Relaxed structures: PdIn on InGaAs2(001)

The contact is strained to fit the semiconductor's face, in one or more orientations, and the learned potential PET-MAD chose the terminations. DFT then relaxed each cell, with the semiconductor's middle held.

A periodic cell with two interfaces (As39Ga20In58Pd32), relaxed in r2SCAN:
149
Lattice="4.1541 8.3083 0 -8.3083 4.1541 0 -0.1021 -2.5903 38.4163" pbc="T T T"
As -6.231 4.154 0
As -2.077 4.154 0
As 2.077 4.154 0
As -2.077 8.308 0
As 2.077 8.308 0
In -2.077 2.077 1.597
In -6.231 6.231 1.597
In -2.077 6.231 1.597
In 2.077 6.231 1.597
In -2.077 10.385 1.597
As -4.154 2.077 3.195
As 0 2.077 3.195
As -4.154 6.231 3.195
As 0 6.231 3.195
As -4.154 10.385 3.195
Ga 0 0 4.557
Ga -4.154 4.154 4.557
Ga 0 4.154 4.557
Ga -4.154 8.308 4.557
Ga 0 8.308 4.557
As -6.235 4.165 5.885
As -2.068 4.16 5.917
As 2.076 4.166 5.908
As -2.081 8.242 5.934
As 2.072 8.321 5.949
In -2.153 10.378 7.43
In -6.184 6.235 7.487
In 2.027 6.222 7.537
In -2.082 2.116 7.554
In -2.032 6.17 7.604
As -4.27 2.167 9.023
As 0.069 2.073 9.093
As -4.177 10.355 9.088
As -4.153 6.203 9.151
As 0.037 6.191 9.259
Ga -0.065 -0.032 10.427
Ga -0.002 8.426 10.391
Ga -4.041 8.299 10.469
Ga 0.233 4.057 10.644
Ga -4.349 4.17 10.581
As -2.124 0.591 11.636
In -2.12 3.327 11.776
As -1.988 8.482 11.821
As -6.509 4.141 11.995
As -5.912 8.025 11.975
In -2.428 10.401 13.783
In -1.608 7.149 14.016
In 0.63 1.201 14.123
In -0.585 4.14 14.139
In 2.592 5.393 14.105
In -4.769 6.434 14.085
In -3.621 3.159 14.227
In 1.641 8.309 14.155
Pd 0.416 6.254 15.58
Pd 3.911 7.312 15.558
Pd -3.578 8.518 15.629
Pd -0.511 9.333 15.613
Pd -2.776 5.399 15.727
Pd -1.428 1.951 15.812
Pd 1.495 3.252 15.818
Pd -5.604 4.294 15.824
In -6.639 2.161 17.302
In -3.55 3.142 17.319
In -0.621 4.245 17.314
In 2.6 5.303 17.283
In -1.578 7.383 17.299
In 1.564 8.294 17.294
In 0.621 1.059 17.387
In -4.725 6.438 17.377
Pd -0.505 -1.009 18.892
Pd -4.616 1.096 18.934
Pd -1.49 2.056 18.916
Pd -2.656 5.353 18.893
Pd 0.483 6.296 18.895
Pd 1.463 3.271 18.955
Pd -5.579 4.195 18.967
Pd -3.61 8.463 18.958
In -2.547 0.027 20.562
In 0.581 1.091 20.568
In -6.71 2.151 20.585
In -3.537 3.179 20.56
In -0.597 4.25 20.564
In 2.594 5.305 20.58
In -4.692 6.349 20.573
In -1.574 7.356 20.561
Pd -4.587 1.093 22.149
Pd 1.497 3.259 22.131
Pd -0.466 -0.929 22.231
Pd -1.505 2.09 22.216
Pd -5.614 4.177 22.152
Pd 0.466 6.322 22.184
Pd -3.642 8.374 22.225
Pd -2.621 5.322 22.276
In -2.555 0.032 23.838
In 0.61 1.166 23.805
In -6.666 2.114 23.787
In -3.553 3.143 23.837
In -0.57 4.234 23.836
In 2.569 5.334 23.782
In -4.748 6.295 23.798
In -1.559 7.391 23.834
Pd -0.392 -0.882 25.347
Pd -3.706 8.34 25.317
Pd 1.514 3.374 25.415
Pd -5.597 4.097 25.402
Pd -4.484 1.032 25.507
Pd 0.372 6.351 25.488
Pd -1.55 2.035 25.602
Pd -2.626 5.338 25.555
In -6.731 1.931 26.9
In 2.635 5.503 26.918
In 0.629 1.193 26.962
In -4.699 6.326 26.985
In -3.571 3.167 27.101
In -0.61 4.235 27.066
In -1.624 7.407 27.216
In -2.482 -0.007 27.311
In -6.382 3.719 29.004
In 2.044 3.753 29.011
As -0.07 7.808 29.466
As -0.521 -0.496 29.806
As -3.941 3.649 29.794
As -0.405 3.672 29.775
As -3.814 7.761 29.8
Ga -4.282 1.493 31.018
Ga -0.088 5.815 31.03
Ga -0.2 1.511 31.187
Ga -4.16 5.779 31.199
Ga -4.261 9.874 31.164
As -6.308 1.569 32.481
As -2.268 1.559 32.521
As -6.334 5.717 32.465
As -2.095 5.729 32.531
As 1.944 5.713 32.487
In -2.179 -0.513 34.094
In -6.333 3.641 34.094
In -2.179 3.641 34.094
In 1.975 3.641 34.094
In -2.179 7.795 34.094
As -0.102 -0.513 35.691
As -4.256 3.641 35.691
As -0.102 3.641 35.691
As -4.256 7.795 35.691
As -0.102 7.795 35.691
Ga -4.256 1.564 37.054
Ga -0.102 1.564 37.054
Ga -4.256 5.718 37.054
Ga -0.102 5.718 37.054
Ga -4.256 9.872 37.054

A periodic cell with two interfaces (As38Ga20In59Pd34), relaxed in r2SCAN:
151
Lattice="4.1541 8.3083 0 -8.3083 4.1541 0 -4.911 3.7065 39.1578" pbc="T T T"
As -6.231 4.154 0
As -2.077 4.154 0
As 2.077 4.154 0
As -2.077 8.308 0
As 2.077 8.308 0
In -2.077 2.077 1.597
In -6.231 6.231 1.597
In -2.077 6.231 1.597
In 2.077 6.231 1.597
In -2.077 10.385 1.597
As 0 2.077 3.195
As -4.154 6.231 3.195
As 0 6.231 3.195
As -4.154 10.385 3.195
As 0 10.385 3.195
Ga -4.154 4.154 4.557
Ga 0 4.154 4.557
Ga -4.154 8.308 4.557
Ga 0 8.308 4.557
Ga -4.154 12.462 4.557
As -2.078 4.143 5.917
As -6.229 4.168 5.925
As -6.234 8.29 5.925
As -2.077 8.307 5.924
As 2.074 8.302 5.918
In -2.083 2.067 7.519
In -2.084 6.219 7.511
In -6.25 10.371 7.507
In -2.059 10.396 7.512
In -6.235 6.228 7.557
As -8.335 6.204 9.148
As -4.138 6.24 9.137
As -0.011 6.185 9.115
As -4.159 10.411 9.079
As 0.005 10.357 9.127
Ga -4.104 8.365 10.444
Ga -4.136 4.138 10.476
Ga -0.035 4.121 10.505
Ga -0.009 8.253 10.471
Ga -4.223 12.431 10.508
As -6.256 4.111 11.809
As -6.187 8.292 11.788
As -2.095 4.136 11.918
As 2.014 8.208 11.906
As -2.062 8.385 11.865
In -5.946 6.193 13.33
In -2.356 1.99 13.512
In -2.332 6.311 13.475
In -6.466 10.225 13.536
In -1.56 10.484 13.496
Pd -4.061 2.534 15.623
In -4.435 5.337 15.694
In -1.603 4.013 15.8
In -7.229 6.791 15.784
Pd -9.652 5.438 15.938
In 0.406 8.141 15.871
In -2.575 9.373 15.935
Pd -7.547 9.61 15.907
In -4.929 11.053 15.876
Pd -1.947 6.712 16.044
In -1.337 11.571 18.004
Pd -3.069 4.651 18.075
Pd -5.79 6.036 18.088
In -6.107 8.83 18.105
In -4.055 12.988 18.149
In -3.413 7.43 18.227
Pd -8.557 7.48 18.178
Pd -0.983 8.828 18.239
In 1.433 10.217 18.227
In -0.596 6.062 18.343
Pd -6.496 11.613 18.309
Pd -3.739 10.218 18.353
In -1.681 3.936 20.491
In -4.436 5.324 20.485
In -7.205 6.701 20.497
Pd -4.8 8.085 20.532
Pd -2.692 12.241 20.479
Pd -7.547 9.447 20.619
Pd 0.036 10.886 20.553
Pd -5.494 13.598 20.611
Pd -2.02 6.72 20.697
In 0.395 8.102 20.679
In -2.352 9.485 20.69
In -5.141 10.859 20.701
Pd -3.019 4.647 22.818
Pd -5.824 6.06 22.834
Pd -8.581 7.418 22.826
In -1.301 11.566 22.925
In -4.106 12.979 22.94
In -3.397 7.435 22.969
In -6.17 8.829 22.981
In -8.902 10.173 22.996
In -6.85 14.351 23.004
Pd -0.962 8.784 23.119
Pd -3.728 10.215 23.088
Pd -6.512 11.624 23.145
In -4.41 5.332 25.116
Pd -2.722 12.348 25.219
Pd -1.988 6.676 25.307
In -7.269 6.775 25.291
In -9.901 8.05 25.291
Pd -4.783 8.098 25.302
Pd -7.552 9.572 25.44
In -5.075 10.878 25.446
Pd 0.095 10.865 25.378
In -2.376 9.516 25.463
In -7.922 12.304 25.492
Pd -5.48 13.611 25.648
Pd -3.053 4.671 27.402
Pd -5.777 6.022 27.395
In -1.375 11.655 27.593
In -3.377 7.451 27.674
In -6.115 8.824 27.679
Pd -6.512 11.588 27.689
Pd -0.933 8.963 27.84
In -8.97 10.23 27.863
In -4.052 12.82 27.951
In -6.802 14.394 28.086
In -3.227 9.962 29.439
Pd -9.713 7.979 29.543
In -3.885 5.068 29.888
In -6.276 6.822 29.918
Pd -5.721 9.925 30.206
As -8.716 5.783 30.444
As -0.738 9.752 30.414
As -8.269 9.977 30.508
Ga -4.98 11.801 31.718
Ga -4.893 3.527 31.84
Ga -4.915 8.252 31.842
Ga -9.012 11.933 31.866
Ga -9.003 7.932 31.964
As -11.123 7.848 33.243
As -2.84 7.841 33.177
As -2.852 12.009 33.157
As -6.936 7.864 33.304
As -6.959 12.036 33.259
In -6.988 5.784 34.835
In -11.142 9.938 34.835
In -6.988 9.938 34.835
In -2.834 9.938 34.835
In -6.988 14.092 34.835
As -9.065 5.784 36.432
As -4.911 5.784 36.432
As -9.065 9.938 36.432
As -4.911 9.938 36.432
As -9.065 14.092 36.432
Ga -4.911 3.707 37.795
Ga -9.065 7.861 37.795
Ga -4.911 7.861 37.795
Ga -9.065 12.015 37.795
Ga -4.911 12.015 37.795

A periodic cell with two interfaces (As40Ga20In67Pd36), relaxed in r2SCAN:
163
Lattice="4.1541 8.3083 0 -8.3083 4.1541 0 -1.1695 -4.8359 41.585" pbc="T T T"
As -6.231 4.154 0
As -2.077 4.154 0
As 2.077 4.154 0
As -2.077 8.308 0
As 2.077 8.308 0
In -2.077 2.077 1.597
In -6.231 6.231 1.597
In -2.077 6.231 1.597
In 2.077 6.231 1.597
In -2.077 10.385 1.597
As -4.154 2.077 3.195
As 0 2.077 3.195
As -4.154 6.231 3.195
As 0 6.231 3.195
As -4.154 10.385 3.195
Ga 0 0 4.557
Ga -4.154 4.154 4.557
Ga 0 4.154 4.557
Ga -4.154 8.308 4.557
Ga 0 8.308 4.557
As -6.226 4.15 5.922
As -2.076 4.152 5.921
As 2.074 4.151 5.924
As -2.076 8.308 5.916
As 2.075 8.297 5.912
In -2.079 2.062 7.513
In -6.223 6.226 7.531
In -2.076 6.234 7.523
In 2.055 6.23 7.531
In -2.063 10.379 7.528
As -4.137 2.011 9.133
As -0.009 2.081 9.112
As -4.142 6.217 9.122
As -4.158 10.419 9.095
As -0.016 6.23 9.153
Ga -4.15 8.341 10.435
Ga -0.015 0.023 10.488
Ga -4.122 4.098 10.457
Ga -0.028 4.14 10.494
Ga 0.017 8.273 10.579
As -6.211 4.135 11.786
As 2.084 4.153 11.79
As -2.087 4.165 11.899
As -2.133 8.329 11.894
As -2.028 -0.011 11.96
In -5.742 6.221 13.31
In -6.396 2.137 13.51
In 2.311 6.125 13.527
In -2.705 6.248 13.463
In -2.122 2.129 13.602
In -4.538 2.039 15.797
In -0.471 3.432 15.886
In 0.813 6.201 15.949
In -4.608 8.937 15.941
In -7.446 3.452 15.951
In -3.22 4.775 16.032
In -1.872 7.603 15.973
In -1.812 0.599 16.081
In -6.08 6.194 16.074
Pd -3.961 0.001 17.694
Pd -5.315 4.057 17.685
Pd -1.165 -1.476 17.829
Pd -6.69 1.369 17.775
Pd 1.581 4.151 17.758
Pd -1.165 5.481 17.829
Pd -3.946 6.867 17.786
Pd 0.186 1.375 17.863
Pd -2.553 2.714 17.878
In -4.641 2.026 19.54
In -7.389 3.418 19.533
In -6.009 6.182 19.523
In 0.898 6.21 19.54
In -1.861 7.581 19.528
In -4.624 8.942 19.53
In -1.878 0.63 19.578
In -0.478 3.426 19.574
In -3.259 4.81 19.557
Pd -1.165 -1.453 21.312
Pd 0.247 1.337 21.313
Pd -6.712 1.354 21.321
Pd -2.565 2.718 21.341
Pd -5.338 4.115 21.326
Pd 1.61 4.119 21.322
Pd -1.167 5.517 21.336
Pd -3.951 6.868 21.319
Pd -3.957 -0.05 21.365
In -1.836 0.636 23.088
In -4.652 2.045 23.107
In -7.41 3.414 23.127
In -0.466 3.414 23.101
In -3.251 4.803 23.105
In -6.021 6.19 23.119
In 0.915 6.177 23.114
In -1.894 7.579 23.117
In -4.624 8.956 23.123
Pd -3.948 -0.04 24.817
Pd -2.537 2.708 24.83
Pd -1.182 -1.431 24.912
Pd 0.207 1.33 24.916
Pd -6.703 1.357 24.94
Pd -5.327 4.114 24.895
Pd 1.601 4.123 24.899
Pd -1.171 5.496 24.89
Pd -3.95 6.854 24.905
In -1.929 0.648 26.672
In -4.571 2.014 26.663
In -7.406 3.424 26.67
In -0.483 3.42 26.673
In -3.221 4.751 26.65
In -6.021 6.201 26.694
In 0.874 6.232 26.663
In -1.85 7.566 26.672
In -4.644 8.938 26.695
Pd -6.635 1.353 28.318
Pd 0.134 1.328 28.352
Pd -1.178 5.508 28.435
Pd -1.286 -1.412 28.475
Pd -5.226 4.092 28.458
Pd 1.522 4.263 28.501
Pd -3.876 6.734 28.464
Pd -2.531 2.703 28.564
Pd -3.99 -0.089 28.67
In -8.776 0.598 30.033
In -7.403 3.412 29.974
In -6.02 6.232 30.031
In -0.442 3.403 30.201
In -6.105 -0.729 30.253
In -1.89 0.626 30.281
In -4.623 2.06 30.274
In -3.201 4.773 30.427
In -3.304 -2.134 30.498
In 0.892 0.93 32.345
In -7.405 1.731 32.348
As -1.181 5.575 32.544
As -4.931 5.59 32.917
As -1.589 -2.774 32.96
As -1.566 1.348 32.958
As -4.933 1.448 32.978
Ga -5.331 -0.788 34.187
Ga -1.183 3.592 34.174
Ga -5.347 7.622 34.335
Ga -1.324 -0.715 34.379
Ga -5.193 3.526 34.362
As -7.386 -0.668 35.638
As -7.407 3.475 35.623
As 0.862 3.459 35.642
As -3.365 -0.696 35.722
As -3.148 3.492 35.71
In -3.247 -2.759 37.262
In -7.401 1.395 37.262
In -3.247 1.395 37.262
In 0.908 1.395 37.262
In -3.247 5.55 37.262
As -1.17 -2.759 38.859
As -5.324 1.395 38.859
As -1.17 1.395 38.859
As -5.324 5.55 38.859
As -1.169 5.55 38.859
Ga -5.324 -0.682 40.222
Ga -1.17 -0.682 40.222
Ga -5.324 3.472 40.222
Ga -1.17 3.472 40.222
Ga -5.324 7.627 40.222
